Relaxed surfaces of ScSe (R3m)

Miller indices refer to the conventional cell with roughly a = 3.8 Å, c = 19.8 Å. A slab's termination, or an adsorbate's site, needn't be the most stable one. Unless it was free, the lattice is the bulk crystal's, which may come from another functional.

A (01-12) slab (6 Sc and 6 Se atoms), relaxed in RPBE with the first 4 atoms held:
12
Lattice="3.8104 0 0 0 7.1142 0 0 0 22.7852" pbc="T T F"
Se 1.905 7.012 10.588
Sc 0 5.01 11.094
Se 1.905 3.187 11.657
Sc 0 1.289 12.197
Se 0 0.841 7.457
Sc 1.905 6.138 8.131
Se 0 4.224 8.37
Sc 1.905 2.27 9.029
Se 0 5.959 13.735
Sc 1.905 3.959 14.119
Sc 1.905 0.45 14.836
Se 0 2.319 15.147

A (01-12) slab (6 Sc and 6 Se atoms), relaxed in RPBE with the first 7 atoms held:
12
Lattice="3.8104 0 0 0 7.1142 0 0 0 22.7852" pbc="T T F"
Se 0 0.841 6.207
Sc 1.905 6.138 6.881
Se 0 4.224 7.12
Sc 1.905 2.27 7.779
Se 1.905 7.012 9.338
Sc 0 5.01 9.844
Se 1.905 3.187 10.407
Sc 0 1.29 11.05
Se 0 5.936 12.519
Sc 1.905 3.929 12.876
Sc 1.905 0.431 13.635
Se 0 2.304 13.935

A (01-12) slab with N added as an adsorbate (1 N, 12 Sc and 12 Se atoms), relaxed in RPBE with the first 14 atoms held:
25
Lattice="-7.6207 0 0 -3.8104 -7.1142 0 0 0 22.7852" pbc="T T F"
Se -7.621 -6.273 6.207
Se -3.81 -6.273 6.207
Sc -5.716 -0.976 6.881
Sc -1.905 -0.976 6.881
Se -7.621 -2.89 7.12
Se -3.81 -2.89 7.12
Sc -9.526 -4.844 7.779
Sc -5.716 -4.844 7.779
Se -5.716 -0.102 9.338
Se -1.905 -0.102 9.338
Sc -7.621 -2.104 9.844
Sc -3.81 -2.104 9.844
Se -9.526 -3.927 10.407
Se -5.716 -3.927 10.407
Sc -7.676 -5.787 10.976
Sc -3.756 -5.786 10.98
Se -7.589 -1.11 12.429
Se -3.836 -1.109 12.429
Sc -5.713 -3.131 12.84
Sc -9.522 -6.629 13.574
Sc -1.902 -2.731 13.816
Se -7.613 -4.78 13.865
Se -3.811 -4.78 13.865
Sc -5.713 -6.815 14.042
N -1.901 -1.306 15.03

A (01-12) slab (12 Sc and 12 Se atoms), relaxed in RPBE with the first 14 atoms held:
24
Lattice="-7.6207 0 0 -3.8104 -7.1142 0 0 0 22.7852" pbc="T T F"
Se -7.621 -6.273 6.207
Se -3.81 -6.273 6.207
Sc -5.716 -0.976 6.881
Sc -1.905 -0.976 6.881
Se -7.621 -2.89 7.12
Se -3.81 -2.89 7.12
Sc -9.526 -4.844 7.779
Sc -5.716 -4.844 7.779
Se -5.716 -0.102 9.338
Se -1.905 -0.102 9.338
Sc -7.621 -2.104 9.844
Sc -3.81 -2.104 9.844
Se -9.526 -3.927 10.407
Se -5.716 -3.927 10.407
Sc -7.621 -5.824 11.045
Sc -3.811 -5.824 11.045
Se -7.62 -1.175 12.512
Se -3.811 -1.175 12.512
Sc -5.715 -3.181 12.875
Sc -1.905 -3.187 12.88
Sc -9.526 -6.682 13.634
Sc -5.716 -6.685 13.633
Se -7.618 -4.811 13.937
Se -3.813 -4.811 13.937
